Relaxed point defects in ZnSnN2 (I-42d)

Each is one defect in a periodic cell, named by the atoms that it adds and removes. Nearby atoms may have rearranged, and its site needn't be the most stable one. Unless it was free, the lattice is the bulk crystal's, which may come from another functional.

N in place of one Zn atom (N33Sn16Zn15, charge -1), loosely relaxed in r2SCAN+rVV10:
64
Lattice="-9.461 0 0 0 -9.461 0 -4.7305 -4.7305 9.5555" pbc="T T T"
Sn -7.111 -7.104 0.03
Zn -4.708 -4.712 0.027
Sn -7.107 -2.362 0.003
Sn -2.322 -2.24 0.013
Zn -4.752 -0.008 0
Sn -2.421 -7.029 0.151
N -3.583 -8.319 1.238
N -5.858 -5.91 1.197
N -1.157 -5.847 1.241
N -8.284 -3.557 1.214
N -3.568 -3.502 1.166
N -5.899 -1.186 1.204
N -8.29 -8.187 1.253
N -1.195 -1.306 1.393
Sn -7.145 -9.448 2.342
Sn -2.339 -9.493 2.428
Zn -9.46 -7.096 2.396
Zn -4.748 -7.111 2.413
Sn -7.075 -4.742 2.385
Sn -2.374 -4.641 2.396
Zn -9.423 -2.386 2.43
Zn -4.725 -2.342 2.385
N -8.243 -10.671 3.61
N -3.573 -10.658 3.633
N -5.927 -8.286 3.572
N -10.646 -8.247 3.611
N -8.267 -5.915 3.597
N -3.528 -5.921 3.56
N -10.634 -3.525 3.636
N -5.909 -3.518 3.581
Zn -7.112 -7.145 4.727
Sn -4.718 -4.732 4.745
Zn -11.815 -11.807 4.773
Zn -7.068 -11.824 4.788
Sn -9.449 -9.47 4.769
Sn -4.751 -9.44 4.795
Zn -2.381 -7.099 4.783
Sn -9.471 -4.75 4.78
N -5.923 -5.962 5.874
N -10.651 -10.639 5.986
N -5.929 -10.644 6.012
N -8.257 -8.298 5.983
N -3.554 -8.263 5.985
N -10.651 -5.936 5.96
N -8.254 -3.555 5.983
N -3.491 -3.582 5.952
Zn -7.285 -4.994 6.938
Sn -4.633 -11.805 7.126
Sn -9.442 -11.811 7.186
Zn -11.843 -9.443 7.165
Zn -7.056 -9.42 7.206
Sn -9.525 -7.171 7.167
Sn -4.704 -7.004 7.208
Zn -11.776 -4.738 7.181
N -12.86 -5.924 8.291
N -8.371 -5.934 8.334
N -10.626 -12.995 8.373
N -13.008 -10.599 8.381
N -8.236 -10.625 8.373
N -10.651 -8.361 8.393
N -5.91 -8.219 8.372
N -5.848 -13.002 8.505
N -5.932 -4.77 8.524
Zn -4.739 -9.408 9.552

N in place of one Zn atom (N33Sn16Zn15, charge -3), loosely relaxed in r2SCAN+rVV10:
64
Lattice="-9.461 0 0 0 -9.461 0 -4.7305 -4.7305 9.5555" pbc="T T T"
Zn -4.722 -9.414 0.004
Sn -7.109 -7.059 0.024
Zn -9.463 -4.68 0.006
Zn -4.656 -4.747 0.031
Sn -7.032 -2.382 0.02
Sn -2.311 -2.188 0.005
N -3.539 -8.243 1.211
N -5.86 -5.888 1.222
N -8.265 -3.523 1.232
N -3.575 -3.475 1.164
N -5.863 -1.162 1.216
N -8.275 -8.166 1.254
N -1.147 -5.818 1.268
N -1.27 -1.307 1.499
Sn -7.125 -9.434 2.333
Zn -9.467 -7.066 2.386
Zn -4.71 -7.086 2.391
Sn -7.064 -4.716 2.41
Sn -2.387 -4.638 2.374
Zn -9.431 -2.366 2.441
Zn -4.69 -2.311 2.407
Sn -2.386 -9.431 2.454
N -8.236 -10.644 3.607
N -5.908 -8.279 3.557
N -10.646 -8.213 3.63
N -8.267 -5.893 3.598
N -3.545 -5.87 3.578
N -10.681 -3.494 3.64
N -5.898 -3.484 3.597
N -3.584 -10.617 3.674
Zn -7.105 -7.145 4.704
Sn -9.505 -4.725 4.744
Zn -7.057 -11.788 4.808
Zn -2.39 -11.783 4.829
Sn -9.446 -9.451 4.769
Sn -4.774 -9.425 4.844
Zn -2.412 -7.065 4.789
Sn -4.712 -4.679 4.797
N -5.926 -5.981 5.816
N -10.656 -5.91 5.943
N -8.302 -3.521 5.934
N -10.634 -10.617 5.986
N -5.937 -10.631 6.031
N -8.262 -8.274 5.988
N -3.565 -8.228 5.995
N -3.535 -3.504 6.024
Zn -7.382 -5.026 6.838
Sn -9.419 -11.773 7.202
Zn -11.863 -9.434 7.151
Zn -7.059 -9.418 7.232
Sn -9.567 -7.169 7.166
Sn -4.709 -6.936 7.246
Zn -11.765 -4.665 7.17
Sn -4.805 -11.861 7.333
N -12.686 -5.988 8.234
N -6.146 -4.162 8.167
N -8.437 -5.94 8.327
N -10.614 -12.956 8.381
N -12.967 -10.552 8.375
N -8.209 -10.638 8.406
N -10.627 -8.408 8.401
N -5.899 -8.214 8.389
N -5.801 -5.297 8.477
Sn -6.906 -11.878 9.543

N in place of one Zn atom (N33Sn16Zn15, charge -2, atomic moments summing to 0.7 μB), loosely relaxed in r2SCAN+rVV10:
64
Lattice="-9.461 0 0 0 -9.461 0 -4.7305 -4.7305 9.5555" pbc="T T T"
Zn -9.423 -4.679 0.012
Sn -7.041 -2.356 -0.001
Sn -2.422 -2.393 0.017
N -3.507 -8.191 1.145
N -8.302 -8.178 1.226
N -5.899 -5.911 1.179
N -3.639 -3.589 1.198
N -8.26 -3.508 1.216
N -5.86 -1.146 1.198
N -1.131 -5.815 1.257
N -1.415 -1.451 1.476
Sn -7.13 -9.414 2.322
Zn -4.711 -7.068 2.346
Sn -2.393 -9.431 2.384
Zn -9.45 -7.063 2.391
Sn -7.061 -4.72 2.384
Sn -2.386 -4.679 2.419
Zn -9.456 -2.371 2.412
Zn -4.72 -2.334 2.401
N -5.916 -8.222 3.525
N -8.262 -10.638 3.563
N -3.584 -10.613 3.61
N -10.657 -8.228 3.578
N -8.245 -5.893 3.594
N -3.568 -5.893 3.605
N -10.669 -3.515 3.648
N -5.908 -3.508 3.601
Sn -9.452 -9.44 4.74
Zn -7.077 -7.101 4.744
Zn -7.075 -11.775 4.771
Zn -2.402 -11.77 4.798
Sn -4.765 -9.403 4.757
Zn -2.385 -7.072 4.78
Sn -9.452 -4.714 4.761
Sn -4.723 -4.679 4.827
N -5.967 -10.552 5.932
N -10.646 -5.888 5.927
N -10.634 -10.616 5.956
N -3.541 -8.269 5.951
N -8.278 -8.247 5.954
N -5.905 -5.946 5.955
N -8.252 -3.522 5.971
N -3.572 -3.452 6.024
Zn -7.263 -4.917 6.99
Zn -11.831 -9.444 7.138
Sn -9.55 -7.129 7.149
Zn -11.8 -4.645 7.125
Sn -9.441 -11.783 7.175
Zn -7.096 -9.409 7.153
Sn -4.678 -7.06 7.217
Sn -4.884 -11.757 7.271
N -12.689 -6.03 8.14
N -12.985 -10.549 8.339
N -8.364 -5.954 8.348
N -10.624 -12.977 8.357
N -8.238 -10.614 8.359
N -10.619 -8.369 8.381
N -5.91 -8.268 8.374
N -6.186 -4.341 8.644
N -5.412 -5.103 9.103
Zn -9.438 -14.135 9.546
Sn -11.874 -11.812 9.537
Sn -6.908 -11.769 9.491
Zn -9.454 -9.514 9.553

N in place of one Sn atom (N33Sn15Zn16, charge +1), loosely relaxed in r2SCAN+rVV10:
64
Lattice="-9.461 0 0 0 -9.461 0 -4.7305 -4.7305 9.5555" pbc="T T T"
Sn -2.383 -7.118 0.005
Zn -4.736 -4.736 0
Zn -0.054 -4.726 0.021
Zn -4.721 -0.037 0.015
N -8.333 -8.255 1.175
N -5.9 -5.914 1.212
N -1.198 -5.939 1.245
N -8.331 -3.492 1.228
N -3.596 -3.54 1.214
N -5.954 -1.19 1.25
N -1.159 -1.204 1.153
N -3.478 -8.343 1.278
Sn -7.135 -9.395 2.383
Zn -4.703 -7.109 2.37
Zn -9.397 -7.032 2.368
Sn -7.095 -4.694 2.38
Sn -2.394 -4.72 2.413
Zn -9.544 -2.348 2.404
Zn -4.734 -2.345 2.414
Sn -2.214 -9.518 2.487
N -3.508 -10.667 3.594
N -5.906 -8.266 3.571
N -8.276 -5.903 3.587
N -3.556 -5.949 3.612
N -10.655 -3.515 3.589
N -5.978 -3.461 3.616
N -8.563 -10.204 3.829
N -10.231 -8.461 3.82
N -9.18 -9.125 4.444
Zn -7.074 -7.085 4.679
Zn -11.799 -11.808 4.85
Sn -4.703 -9.464 4.761
Sn -9.46 -4.694 4.784
Sn -4.791 -4.729 4.791
Zn -7.184 -11.734 4.853
Zn -11.837 -7.072 4.858
N -8.534 -8.529 5.505
N -10.774 -10.659 6.017
N -5.911 -10.634 5.951
N -3.539 -8.268 5.966
N -6.015 -5.954 5.961
N -10.668 -5.891 5.953
N -3.568 -3.592 5.984
N -8.285 -3.511 5.981
Sn -9.545 -7.22 7.033
Sn -9.544 -11.757 7.121
Zn -7.11 -9.567 7.131
Zn -11.842 -9.509 7.136
Sn -4.734 -11.839 7.173
Sn -4.768 -7.106 7.157
Zn -11.819 -4.716 7.189
Zn -7.159 -4.733 7.161
N -5.951 -13.044 8.345
N -5.988 -8.322 8.314
N -8.353 -5.996 8.266
N -13.034 -5.906 8.34
N -10.616 -13.055 8.411
N -13.075 -10.612 8.406
N -8.294 -10.628 8.363
N -10.665 -8.322 8.357
Sn -11.822 -11.812 9.528
Sn -11.842 -7.088 9.537
Sn -7.149 -7.108 9.53
Zn -4.745 -4.728 9.518

N in place of one Sn atom (N33Sn15Zn16, charge -1), loosely relaxed in r2SCAN+rVV10:
64
Lattice="-9.461 0 0 0 -9.461 0 -4.7305 -4.7305 9.5555" pbc="T T T"
Zn -0.034 -4.707 0.028
Zn -4.687 -0.032 0.026
N -8.291 -8.259 1.166
N -5.878 -5.903 1.197
N -1.156 -5.941 1.24
N -8.314 -3.461 1.228
N -3.567 -3.547 1.21
N -5.898 -1.17 1.226
N -1.144 -1.193 1.169
N -3.439 -8.331 1.272
Sn -7.158 -9.446 2.428
Zn -9.394 -7.106 2.418
Zn -4.69 -7.114 2.363
Sn -7.086 -4.688 2.368
Sn -2.362 -4.732 2.406
Zn -4.722 -2.342 2.403
Sn -2.184 -9.489 2.517
Zn -9.495 -2.288 2.464
N -5.88 -8.249 3.544
N -3.502 -10.664 3.585
N -3.516 -5.966 3.606
N -8.257 -5.889 3.566
N -10.638 -3.52 3.588
N -5.957 -3.468 3.61
N -10.235 -8.454 3.814
N -8.574 -10.275 3.866
N -9.301 -9.289 4.588
Sn -4.701 -9.45 4.742
Zn -7.136 -7.149 4.699
Zn -11.799 -11.823 4.826
Zn -7.192 -11.716 4.83
Zn -11.76 -7.139 4.823
Sn -4.772 -4.751 4.775
Sn -9.442 -4.709 4.779
N -8.479 -8.509 5.561
N -5.901 -10.627 5.944
N -6.006 -5.963 5.94
N -3.532 -8.267 5.965
N -10.648 -5.905 5.954
N -3.559 -3.597 5.976
N -8.273 -3.516 5.98
N -10.835 -10.709 6.074
Sn -9.488 -7.241 7.013
Sn -9.533 -11.77 7.129
Zn -7.165 -9.523 7.058
Sn -4.762 -7.105 7.147
Zn -7.133 -4.739 7.149
Sn -4.714 -11.823 7.16
Zn -11.841 -9.478 7.162
Zn -11.801 -4.722 7.179
N -5.926 -13.041 8.333
N -5.984 -8.325 8.305
N -8.324 -5.993 8.263
N -13.023 -5.906 8.335
N -10.593 -13.066 8.415
N -13.064 -10.603 8.411
N -8.273 -10.629 8.351
N -10.648 -8.304 8.355
Sn -11.809 -11.818 9.529
Zn -9.451 -9.46 9.545
Sn -11.809 -7.062 9.542
Sn -7.122 -7.097 9.537
Zn -4.719 -4.721 9.531
Sn -7.08 -11.836 9.554

N in place of one Sn atom (N33Sn15Zn16, charge -3), loosely relaxed in r2SCAN+rVV10:
64
Lattice="-9.461 0 0 0 -9.461 0 -4.7305 -4.7305 9.5555" pbc="T T T"
Zn -0.029 -9.425 0.039
Zn -0.059 -4.667 0.032
Sn -2.425 -2.291 0.019
N -3.573 -8.283 1.175
N -8.297 -8.207 1.173
N -5.901 -5.867 1.197
N -1.222 -5.865 1.16
N -8.348 -3.462 1.24
N -3.598 -3.519 1.202
N -1.17 -1.165 1.235
N -5.953 -1.138 1.217
Zn -4.682 -7.067 2.344
Sn -7.11 -9.359 2.401
Zn -9.53 -7.102 2.404
Sn -7.137 -4.698 2.372
Sn -2.399 -4.715 2.396
Zn -4.755 -2.317 2.38
Sn -2.298 -9.378 2.477
Zn -9.518 -2.302 2.496
N -5.82 -8.222 3.531
N -3.558 -10.655 3.554
N -10.647 -8.156 3.575
N -8.298 -5.91 3.57
N -3.575 -5.91 3.59
N -10.661 -3.542 3.602
N -5.922 -3.533 3.573
N -8.235 -10.589 3.667
Zn -7.172 -7.178 4.677
Zn -2.378 -11.805 4.787
Sn -4.701 -9.457 4.776
Zn -11.765 -7.134 4.783
Sn -9.502 -4.767 4.818
Sn -4.781 -4.772 4.789
Zn -7.007 -2.477 4.875
N -8.394 -10.11 4.961
N -7.917 -9.015 5.371
N -6.054 -5.956 5.943
N -5.842 -10.681 5.996
N -3.583 -8.226 5.99
N -10.727 -5.881 6.023
N -8.294 -3.556 5.983
N -3.582 -3.608 5.975
N -10.945 -10.674 6.053
Sn -9.54 -11.686 7.019
Sn -9.383 -7.223 7.015
Sn -4.663 -11.834 7.203
Zn -7.069 -9.506 7.193
Zn -11.842 -9.402 7.167
Sn -4.785 -7.057 7.161
Zn -11.815 -4.701 7.195
Zn -7.174 -4.737 7.199
N -8.314 -10.606 8.328
N -10.627 -12.979 8.357
N -5.929 -13.014 8.356
N -13.075 -10.559 8.439
N -10.69 -8.237 8.379
N -5.979 -8.248 8.358
N -13.073 -5.857 8.372
N -8.349 -5.859 8.395
Zn -9.495 -14.157 9.538
Sn -11.808 -11.772 9.521
Sn -7.144 -11.818 9.535
Zn -9.487 -9.407 9.513
Sn -11.855 -7.047 9.551

N in place of one Sn atom (N33Sn15Zn16, charge +2, atomic moments summing to 0.7 μB), loosely relaxed in r2SCAN+rVV10:
64
Lattice="-9.461 0 0 0 -9.461 0 -4.7305 -4.7305 9.5555" pbc="T T T"
Sn -2.367 -7.116 0.014
Zn -4.737 -4.729 0.004
Zn -0.044 -4.714 0.013
Zn -4.716 -0.039 0.026
N -1.156 -1.202 1.143
N -8.34 -8.262 1.184
N -5.895 -5.913 1.21
N -1.186 -5.927 1.234
N -8.322 -3.497 1.218
N -3.595 -3.535 1.206
N -5.95 -1.184 1.246
N -3.482 -8.333 1.273
Sn -7.137 -9.402 2.387
Zn -4.705 -7.107 2.373
Zn -9.395 -7.021 2.359
Sn -7.091 -4.694 2.379
Sn -2.393 -4.718 2.4
Zn -9.542 -2.356 2.377
Zn -4.731 -2.342 2.407
Sn -2.218 -9.517 2.465
N -3.506 -10.655 3.589
N -5.915 -8.265 3.572
N -8.274 -5.911 3.586
N -3.55 -5.945 3.605
N -10.651 -3.506 3.579
N -5.971 -3.458 3.61
N -8.577 -10.203 3.833
N -10.255 -8.476 3.842
N -9.179 -9.108 4.432
Zn -7.063 -7.076 4.681
Zn -7.163 -11.736 4.845
Sn -4.706 -9.456 4.757
Sn -9.462 -4.7 4.768
Sn -4.781 -4.725 4.78
Zn -2.38 -2.393 4.793
Zn -11.835 -7.062 4.852
N -8.561 -8.549 5.528
N -5.908 -10.63 5.947
N -10.669 -5.879 5.948
N -3.534 -8.263 5.961
N -6.002 -5.941 5.957
N -3.558 -3.578 5.981
N -8.28 -3.51 5.962
N -10.904 -10.79 6.147
Sn -9.539 -7.191 7.036
Zn -7.092 -9.563 7.135
Sn -9.474 -11.83 7.192
Sn -4.744 -11.838 7.17
Zn -11.879 -9.45 7.188
Sn -4.766 -7.099 7.154
Zn -11.829 -4.727 7.185
Zn -7.145 -4.736 7.156
N -5.948 -13.04 8.343
N -10.656 -8.314 8.347
N -5.98 -8.319 8.311
N -8.349 -5.979 8.267
N -13.03 -5.903 8.338
N -10.632 -13.056 8.413
N -13.057 -10.618 8.389
N -8.284 -10.619 8.366
Sn -11.837 -7.083 9.537
Sn -7.147 -7.106 9.521
Zn -4.743 -4.73 9.514
Sn -11.832 -11.813 9.552

N in place of one Sn atom (N33Sn15Zn16, charge -2, atomic moments summing to 0.7 μB), loosely relaxed in r2SCAN+rVV10:
64
Lattice="-9.461 0 0 0 -9.461 0 -4.7305 -4.7305 9.5555" pbc="T T T"
Zn -0.02 -9.433 0.023
Zn -0.042 -4.678 0.041
Sn -2.4 -2.321 0.019
N -3.572 -8.326 1.143
N -8.297 -8.222 1.172
N -5.896 -5.889 1.192
N -1.217 -5.873 1.158
N -3.592 -3.525 1.201
N -1.158 -1.173 1.228
N -5.959 -1.145 1.218
N -8.342 -3.45 1.253
Zn -4.673 -7.092 2.33
Sn -7.12 -9.361 2.414
Zn -9.517 -7.098 2.394
Sn -7.122 -4.704 2.361
Sn -2.391 -4.724 2.396
Zn -4.754 -2.323 2.376
Sn -2.297 -9.39 2.469
Zn -9.512 -2.291 2.513
N -3.553 -10.667 3.546
N -5.813 -8.239 3.534
N -10.662 -8.144 3.549
N -8.284 -5.912 3.559
N -3.584 -5.909 3.58
N -10.653 -3.543 3.603
N -5.944 -3.508 3.57
N -8.251 -10.439 3.848
Zn -7.104 -7.143 4.643
Zn -11.798 -7.14 4.747
Zn -2.38 -11.809 4.78
Sn -4.682 -9.464 4.769
Sn -9.472 -4.754 4.8
Sn -4.789 -4.755 4.769
Zn -7.026 -2.437 4.874
N -8.503 -9.913 5.091
N -8.079 -8.749 5.52
N -6.047 -5.944 5.938
N -5.846 -10.671 5.988
N -3.577 -8.226 5.985
N -10.676 -5.934 5.983
N -3.57 -3.618 5.962
N -8.293 -3.534 5.979
N -10.954 -10.676 6.051
Sn -9.545 -11.678 7.021
Sn -9.459 -7.273 7.032
Sn -4.666 -11.85 7.195
Zn -7.005 -9.545 7.223
Zn -11.885 -9.43 7.17
Sn -4.78 -7.055 7.152
Zn -11.802 -4.721 7.172
Zn -7.171 -4.733 7.179
N -10.619 -13.003 8.334
N -5.935 -13.034 8.345
N -8.301 -10.609 8.326
N -8.345 -5.96 8.315
N -13.077 -10.584 8.442
N -10.691 -8.288 8.384
N -5.952 -8.257 8.359
N -13.052 -5.864 8.352
Sn -11.801 -11.802 9.514
Sn -7.136 -11.831 9.534
Zn -9.466 -9.44 9.538
Sn -11.858 -7.052 9.548
Zn -9.494 -4.732 9.51

Zn in place of one N atom (N31Sn16Zn17, charge +1), loosely relaxed in r2SCAN+rVV10:
64
Lattice="-9.461 0 0 0 -9.461 0 -4.7305 -4.7305 9.5555" pbc="T T T"
Sn -2.384 -7.073 0
Zn -4.772 -4.748 0.01
Sn -7.072 -2.368 0.028
Sn -7.337 -7.154 0.086
N -3.587 -8.262 1.18
N -5.959 -5.96 1.181
N -1.208 -5.843 1.177
N -8.295 -3.543 1.205
N -3.575 -3.514 1.172
N -5.818 -1.238 1.218
N -1.088 -1.087 1.176
Zn -9.172 -8.848 1.663
Sn -2.456 -9.472 2.373
Zn -4.768 -7.093 2.379
Sn -7.071 -4.714 2.393
Sn -2.417 -4.673 2.391
Zn -9.42 -2.388 2.428
Zn -4.716 -2.405 2.427
Sn -7.003 -9.6 2.507
Zn -9.631 -6.686 2.596
N -10.476 -8.345 3.415
N -3.526 -10.693 3.601
N -5.86 -8.278 3.621
N -3.535 -5.947 3.566
N -5.887 -3.556 3.622
N -10.658 -3.515 3.58
N -8.227 -10.834 3.722
N -8.249 -5.863 3.656
Zn -11.811 -11.836 4.812
Sn -9.394 -9.541 4.806
Sn -4.693 -9.481 4.799
Zn -11.806 -7.062 4.761
Zn -7.081 -7.123 4.781
Sn -4.71 -4.764 4.803
Sn -9.471 -4.654 4.831
Zn -7.051 -2.454 4.896
N -3.435 -8.293 5.918
N -10.663 -10.647 5.989
N -5.923 -10.625 5.983
N -8.255 -8.282 5.974
N -10.653 -5.92 5.955
N -5.918 -5.943 5.99
N -3.522 -3.56 5.987
N -8.308 -3.542 6.072
Sn -4.698 -7.187 7.103
Zn -7.142 -4.769 7.129
Sn -4.699 -11.781 7.152
Zn -11.783 -9.455 7.182
Zn -7.106 -9.47 7.174
Sn -9.459 -7.103 7.165
Zn -11.801 -4.727 7.165
Sn -9.526 -11.82 7.261
N -5.991 -12.962 8.265
N -13.013 -10.554 8.324
N -12.975 -5.968 8.297
N -10.736 -13.018 8.441
N -8.296 -10.6 8.383
N -10.634 -8.286 8.374
N -5.905 -8.297 8.354
N -8.286 -5.891 8.372
Zn -4.918 -4.889 9.03
Zn -14.175 -9.438 9.544
Sn -7.086 -7.092 9.535
Zn -9.499 -4.728 9.551

Zn in place of one N atom (N31Sn16Zn17, charge -1), relaxed in r2SCAN+rVV10:
64
Lattice="-9.461 0 0 0 -9.461 0 -4.7305 -4.7305 9.5555" pbc="T T T"
Zn -4.716 -9.458 0.01
Zn -9.408 -4.736 -0.001
Sn -7.057 -2.362 0.009
Sn -2.279 -7.108 0.051
Zn -8.915 -8.185 1.117
N -3.532 -8.283 1.2
N -5.833 -5.894 1.171
N -1.173 -5.819 1.25
N -8.262 -3.55 1.194
N -3.659 -3.536 1.203
N -1.204 -1.314 1.164
N -5.873 -1.177 1.208
Sn -2.293 -9.461 2.36
Sn -7.137 -9.445 2.388
Zn -4.719 -7.099 2.378
Sn -7.067 -4.759 2.365
Sn -2.427 -4.647 2.406
Zn -9.419 -2.381 2.393
Zn -4.749 -2.337 2.423
Zn -9.795 -6.877 2.776
N -8.238 -10.751 3.641
N -3.497 -10.666 3.562
N -5.887 -8.261 3.583
N -8.282 -5.907 3.616
N -3.546 -5.914 3.593
N -5.903 -3.56 3.588
N -10.651 -3.496 3.592
N -10.743 -8.306 3.757
Sn -4.692 -9.465 4.738
Zn -11.803 -11.798 4.806
Sn -9.411 -9.504 4.78
Zn -7.074 -7.116 4.765
Zn -2.416 -7.047 4.838
Sn -9.46 -4.657 4.798
Sn -4.725 -4.729 4.806
Zn -7.034 -2.39 4.794
N -5.886 -10.64 5.949
N -10.606 -10.655 5.997
N -8.233 -8.287 5.97
N -3.516 -8.277 5.956
N -10.648 -5.883 5.963
N -5.921 -5.938 5.979
N -8.214 -3.55 5.972
N -3.503 -3.547 5.978
Zn -7.061 -9.487 7.143
Zn -11.769 -9.425 7.118
Sn -4.737 -7.167 7.144
Sn -9.447 -7.087 7.133
Zn -7.117 -4.763 7.123
Sn -9.372 -11.809 7.178
Sn -4.67 -11.783 7.167
Zn -11.795 -4.702 7.184
N -10.542 -13.026 8.311
N -5.931 -13.014 8.266
N -12.954 -10.518 8.28
N -10.614 -8.275 8.34
N -13.002 -5.931 8.329
N -8.196 -10.626 8.392
N -5.909 -8.333 8.368
N -8.27 -5.907 8.352
Zn -5.053 -5.049 9.233
Sn -11.78 -11.825 9.494
Zn -9.45 -9.474 9.519
Sn -7.169 -7.19 9.534

Sn in place of one N atom (N31Sn17Zn16, charge +1), loosely relaxed in r2SCAN+rVV10:
64
Lattice="-9.461 0 0 0 -9.461 0 -4.7305 -4.7305 9.5555" pbc="T T T"
Sn -2.355 -7.067 0.028
Zn -9.419 -4.729 0.005
Sn -7.065 -2.365 0.004
N -3.54 -8.281 1.196
Sn -8.834 -8.241 1.178
N -5.815 -5.876 1.192
N -1.213 -5.814 1.238
N -8.268 -3.548 1.192
N -3.638 -3.538 1.197
N -1.207 -1.281 1.16
N -5.816 -1.227 1.189
Sn -2.362 -9.495 2.375
Zn -4.704 -7.096 2.394
Sn -7.074 -4.745 2.374
Sn -2.437 -4.631 2.419
Zn -9.418 -2.376 2.386
Zn -4.735 -2.386 2.43
Sn -6.969 -9.566 2.483
Zn -9.906 -6.769 2.852
N -8.232 -10.763 3.649
N -3.518 -10.699 3.584
N -5.836 -8.266 3.621
N -8.284 -5.928 3.601
N -3.538 -5.914 3.597
N -5.904 -3.569 3.599
N -10.642 -3.491 3.584
N -10.744 -8.322 3.714
Zn -11.802 -11.816 4.816
Sn -9.411 -9.503 4.775
Sn -4.658 -9.478 4.787
Zn -7.072 -7.124 4.769
Zn -2.409 -7.049 4.836
Sn -9.456 -4.653 4.799
Sn -4.725 -4.74 4.813
Zn -7.025 -2.398 4.809
N -10.613 -10.655 5.982
N -5.893 -10.635 5.962
N -8.24 -8.283 5.958
N -3.486 -8.271 5.968
N -10.646 -5.88 5.956
N -5.921 -5.943 5.985
N -8.209 -3.553 5.968
N -3.514 -3.55 5.989
Sn -9.371 -11.805 7.149
Zn -7.068 -9.469 7.135
Zn -11.752 -9.421 7.117
Sn -4.728 -7.174 7.138
Sn -9.45 -7.087 7.126
Zn -7.132 -4.77 7.11
Sn -4.68 -11.783 7.165
Zn -11.797 -4.706 7.17
N -10.539 -13.028 8.305
N -5.975 -12.979 8.269
N -12.964 -10.51 8.276
N -10.618 -8.267 8.34
N -13.007 -5.909 8.339
N -8.267 -5.908 8.343
N -8.234 -10.595 8.366
N -5.903 -8.331 8.368
Zn -5.153 -5.094 9.117
Sn -11.679 -11.715 9.416
Zn -9.449 -9.441 9.518
Sn -7.169 -7.19 9.523
Zn -9.432 -4.734 9.55

Sn in place of one N atom (N31Sn17Zn16, charge +3), loosely relaxed in r2SCAN+rVV10:
64
Lattice="-9.461 0 0 0 -9.461 0 -4.7305 -4.7305 9.5555" pbc="T T T"
Sn -2.397 -7.05 0.002
Zn -9.448 -4.695 0.007
Sn -7.073 -2.376 0.009
N -3.581 -8.259 1.176
N -5.905 -5.917 1.219
N -1.236 -5.806 1.178
N -8.283 -3.542 1.202
N -3.567 -3.487 1.158
N -5.795 -1.256 1.185
N -1.061 -1.079 1.156
Sn -9.064 -8.666 1.469
Sn -2.456 -9.483 2.355
Zn -4.737 -7.101 2.397
Sn -7.07 -4.685 2.416
Sn -2.439 -4.635 2.399
Zn -9.414 -2.398 2.424
Zn -4.695 -2.407 2.42
Sn -6.891 -9.71 2.586
Zn -9.751 -6.545 2.699
N -10.393 -8.375 3.328
N -3.51 -10.693 3.593
N -5.846 -8.274 3.626
N -3.532 -5.933 3.567
N -10.654 -3.499 3.576
N -5.866 -3.539 3.621
N -8.215 -10.854 3.723
N -8.244 -5.857 3.659
Zn -11.804 -11.832 4.813
Sn -9.37 -9.548 4.802
Sn -4.661 -9.48 4.798
Zn -7.079 -7.12 4.781
Zn -11.829 -6.997 4.795
Sn -4.707 -4.751 4.81
Sn -9.465 -4.626 4.834
Zn -7.018 -2.448 4.901
N -3.402 -8.291 5.902
N -10.65 -10.646 5.976
N -5.906 -10.603 5.978
N -8.247 -8.28 5.963
N -10.635 -5.905 5.951
N -5.907 -5.946 5.987
N -3.513 -3.55 5.991
N -8.274 -3.534 6.053
Sn -4.702 -11.778 7.137
Zn -11.755 -9.44 7.149
Sn -4.686 -7.206 7.082
Zn -7.153 -4.779 7.102
Sn -9.469 -11.803 7.219
Zn -7.096 -9.46 7.161
Sn -9.451 -7.104 7.152
Zn -11.797 -4.722 7.152
N -6.026 -12.928 8.233
N -13.017 -10.534 8.314
N -5.884 -8.306 8.342
N -12.973 -5.961 8.283
N -10.683 -13.023 8.405
N -8.292 -10.579 8.378
N -10.631 -8.287 8.36
N -8.276 -5.89 8.356
Zn -5.042 -4.97 8.848
Sn -11.844 -11.716 9.5
Zn -9.466 -9.431 9.547
Sn -7.079 -7.106 9.498
Zn -9.466 -4.734 9.545

Sn in place of one N atom (N31Sn17Zn16, charge +5), loosely relaxed in r2SCAN+rVV10:
64
Lattice="-9.461 0 0 0 -9.461 0 -4.7305 -4.7305 9.5555" pbc="T T T"
Sn -2.431 -7.058 0.01
Zn -4.741 -4.722 0.004
Zn -0.005 -4.73 0.004
N -5.796 -1.263 1.106
N -3.65 -8.249 1.173
N -5.913 -5.928 1.246
N -1.216 -5.871 1.18
N -8.309 -3.561 1.201
N -3.546 -3.536 1.157
N -1.174 -1.11 1.198
Sn -9.136 -9.089 1.806
Sn -2.581 -9.484 2.371
Zn -4.726 -7.064 2.422
Sn -7.112 -4.719 2.414
Sn -2.409 -4.684 2.398
Zn -9.5 -2.511 2.375
Zn -4.668 -2.497 2.386
Sn -6.509 -9.817 2.711
Zn -9.716 -6.647 2.652
N -8.376 -10.461 3.346
N -10.53 -8.375 3.377
N -3.616 -10.698 3.616
N -3.545 -5.919 3.589
N -10.668 -3.514 3.598
N -5.924 -3.513 3.593
N -5.799 -8.235 3.709
N -8.267 -5.899 3.656
Zn -7.108 -7.11 4.817
Zn -2.397 -6.979 4.829
Sn -9.48 -4.67 4.828
Sn -4.734 -4.732 4.799
Zn -2.382 -2.39 4.801
Sn -9.475 -9.46 4.872
Sn -4.603 -9.45 4.934
Zn -6.985 -2.468 4.923
N -10.692 -10.662 5.97
N -5.935 -10.604 5.985
N -8.266 -8.277 5.99
N -3.378 -8.26 6.013
N -10.648 -5.905 5.974
N -5.928 -5.925 5.977
N -8.285 -3.494 5.982
N -3.544 -3.548 5.992
Sn -4.722 -7.153 7.118
Zn -11.823 -4.726 7.141
Zn -7.159 -4.75 7.09
Sn -9.479 -11.804 7.197
Sn -4.725 -11.803 7.165
Zn -11.765 -9.477 7.229
Zn -7.117 -9.462 7.187
Sn -9.477 -7.097 7.184
N -6.033 -12.937 8.281
N -5.886 -8.32 8.347
N -12.991 -5.936 8.315
N -8.262 -5.886 8.336
N -10.672 -13.053 8.369
N -13.017 -10.633 8.399
N -8.317 -10.593 8.373
N -10.636 -8.302 8.39
Zn -5.004 -4.907 8.915
Sn -11.769 -11.785 9.531
Sn -11.849 -7.135 9.549
Sn -7.099 -7.124 9.485
Zn -9.441 -4.729 9.484
